Relaxed structures: Fm-3m Cu(100) on I41/a CaWO4(001)

9 cells of Cu(100) on 2 of CaWO4(001), with [01-1] along [110]; the film is strained by −2.5% and −2.5% in the plane and +3.0% along its normal. The learned potential PET-MAD placed the film on the substrate, for up to three pairs of terminations. DFT then relaxed up to 6 Å on each side of the interface, with the rest of the substrate held and the rest of the film rigid, and the same atoms of each slab alone.

The interface (Ca14Cu63O56W14), relaxed in r2SCAN+rVV10:
147
Lattice="5.2217 5.2217 0 -5.2217 5.2217 0 0 0 44.8" pbc="T T F"
O -0.893 1.166 6.55
O 0.888 4.069 6.549
O -0.893 6.388 6.55
O 0.888 9.291 6.549
W -0.005 0.004 7.535
W -0.005 5.226 7.535
Ca 2.607 2.612 7.558
Ca 2.607 7.833 7.558
O -1.293 4.314 8.434
O 3.929 4.314 8.434
O -3.935 6.133 8.436
O 1.287 6.133 8.436
O -1.254 1.751 9.348
O -1.254 6.973 9.348
O 1.252 3.473 9.35
O 1.252 8.695 9.35
W -0.001 2.611 10.297
Ca -2.612 5.222 10.289
Ca 2.609 5.222 10.289
W -0.001 7.832 10.297
O 0.816 1.363 11.276
O -0.818 3.86 11.276
O 0.816 6.584 11.276
O -0.818 9.082 11.276
O -3.429 3.871 12.161
O 1.793 3.87 12.161
O -1.793 6.573 12.161
O 3.429 6.573 12.161
Ca 0 0 13.139
W -2.611 2.611 13.139
W 2.611 2.611 13.139
Ca 0 5.222 13.139
O 1.351 1.793 14.117
O -1.351 3.429 14.117
O 1.351 7.014 14.117
O -1.351 8.651 14.117
O -3.871 4.404 14.976
O 1.351 4.404 14.976
O -1.351 6.04 14.976
O 3.87 6.04 14.976
Ca 0 2.611 15.954
W -2.611 5.222 15.954
W 2.611 5.222 15.954
Ca 0 7.833 15.954
O -1.793 3.962 16.932
O 3.429 3.962 16.932
O -3.429 6.481 16.932
O 1.793 6.481 16.932
O -0.818 1.26 17.79
O 0.818 3.962 17.79
O -0.818 6.481 17.79
O 0.818 9.184 17.79
W 0 0 18.768
Ca -2.611 2.611 18.768
Ca 2.611 2.611 18.768
W 0 5.222 18.768
O -1.26 4.404 19.746
O 3.962 4.403 19.746
O -3.962 6.04 19.746
O 1.26 6.04 19.746
O -1.22 1.775 20.622
O 1.22 3.447 20.621
O -1.222 7.008 20.588
O 1.222 8.657 20.589
Ca -2.611 5.223 21.547
W 0 2.612 21.621
Ca 2.611 5.223 21.6
W 0 7.833 21.597
O 0.921 1.401 22.581
O -0.921 3.823 22.581
O 0.902 6.61 22.556
O -0.901 9.058 22.556
O -3.537 3.957 23.323
O -1.682 6.492 23.32
O 1.661 3.892 23.42
O 3.561 6.555 23.421
W -2.52 2.741 24.205
W -2.699 7.708 24.203
Ca 0.075 5.324 24.42
Ca -0.073 10.346 24.42
O 1.424 1.567 25.259
O -1.42 3.659 25.26
O 1.538 7.197 25.297
O -1.536 8.475 25.295
Cu -1.782 4.333 27.354
Cu -3.46 6.144 27.352
Cu 1.642 7.783 27.411
Cu -1.661 7.917 27.411
Cu -0.011 2.628 27.468
Cu 1.714 4.39 27.503
Cu -0.059 6.042 27.521
Cu 3.488 6.085 27.503
Cu 0.041 9.656 27.522
Cu -1.78 2.621 29.225
Cu 1.76 2.634 29.224
Cu -3.463 4.365 29.211
Cu -1.778 6.113 29.21
Cu 0.024 0.921 29.259
Cu -0.044 4.335 29.26
Cu 3.485 4.371 29.274
Cu 1.718 6.105 29.274
Cu -0.009 7.849 29.264
Cu -0.01 2.628 31.085
Cu -1.76 4.365 31.079
Cu 1.727 4.365 31.082
Cu -3.481 6.112 31.079
Cu -0.026 6.099 31.078
Cu 3.476 6.112 31.082
Cu -1.747 7.85 31.088
Cu 1.727 7.849 31.088
Cu 0.006 9.6 31.078
Cu -0.01 0.887 32.929
Cu -1.75 2.628 32.929
Cu 1.731 2.628 32.929
Cu -3.491 4.368 32.929
Cu -0.01 4.368 32.929
Cu 3.471 4.368 32.929
Cu -1.75 6.109 32.929
Cu 1.731 6.109 32.929
Cu -0.01 7.85 32.929
Cu -0.01 2.629 34.742
Cu -1.75 4.369 34.742
Cu 1.731 4.369 34.742
Cu -3.491 6.11 34.742
Cu -0.01 6.11 34.742
Cu 3.471 6.11 34.742
Cu -1.75 7.851 34.742
Cu 1.731 7.851 34.742
Cu -0.01 9.591 34.742
Cu -0.012 0.887 36.568
Cu -1.752 2.627 36.568
Cu 1.729 2.627 36.568
Cu -3.493 4.368 36.568
Cu -0.012 4.368 36.568
Cu 3.469 4.368 36.568
Cu -1.752 6.108 36.568
Cu 1.729 6.108 36.568
Cu -0.012 7.849 36.568
Cu -0.012 2.626 38.346
Cu -1.752 4.367 38.346
Cu 1.729 4.367 38.346
Cu -3.493 6.108 38.346
Cu -0.012 6.107 38.346
Cu 3.469 6.107 38.346
Cu -1.752 7.848 38.346
Cu 1.729 7.848 38.346
Cu -0.012 9.589 38.346

The strained slab of Fm-3m Cu(100) alone (Cu63), relaxed in r2SCAN+rVV10:
63
Lattice="5.2217 5.2217 0 -5.2217 5.2217 0 0 0 24" pbc="T T F"
Cu -0.011 2.628 6.541
Cu -1.745 4.375 6.541
Cu 1.731 4.368 6.541
Cu -3.489 6.112 6.541
Cu -0.004 6.114 6.541
Cu 3.47 6.11 6.541
Cu -1.748 7.851 6.541
Cu 1.735 7.857 6.541
Cu -0.009 9.594 6.541
Cu -0.009 0.89 8.327
Cu -1.748 2.632 8.328
Cu 1.732 2.63 8.328
Cu -3.488 4.373 8.327
Cu -0.007 4.371 8.327
Cu 3.472 4.371 8.328
Cu -1.747 6.113 8.328
Cu 1.733 6.113 8.327
Cu -0.007 7.854 8.327
Cu -0.007 2.63 10.161
Cu -1.747 4.372 10.161
Cu 1.733 4.372 10.161
Cu -3.488 6.112 10.161
Cu -0.007 6.113 10.161
Cu 3.473 6.113 10.161
Cu -1.748 7.853 10.161
Cu 1.733 7.854 10.161
Cu -0.008 9.594 10.161
Cu -0.007 0.891 12.002
Cu -1.748 2.632 12.002
Cu 1.734 2.632 12.002
Cu -3.488 4.372 12.002
Cu -0.007 4.372 12.002
Cu 3.474 4.372 12.002
Cu -1.748 6.113 12.002
Cu 1.734 6.113 12.002
Cu -0.007 7.853 12.002
Cu -0.007 2.633 13.814
Cu -1.748 4.373 13.814
Cu 1.734 4.373 13.814
Cu -3.488 6.114 13.814
Cu -0.007 6.114 13.814
Cu 3.474 6.114 13.814
Cu -1.748 7.854 13.814
Cu 1.734 7.854 13.814
Cu -0.007 9.595 13.814
Cu -0.009 0.89 15.64
Cu -1.75 2.631 15.64
Cu 1.732 2.631 15.64
Cu -3.49 4.372 15.64
Cu -0.009 4.372 15.64
Cu 3.472 4.372 15.64
Cu -1.75 6.112 15.64
Cu 1.731 6.112 15.64
Cu -0.009 7.853 15.64
Cu -0.009 2.63 17.418
Cu -1.75 4.371 17.418
Cu 1.731 4.371 17.418
Cu -3.49 6.111 17.418
Cu -0.009 6.111 17.418
Cu 3.472 6.111 17.418
Cu -1.75 7.852 17.418
Cu 1.731 7.852 17.418
Cu -0.009 9.593 17.418
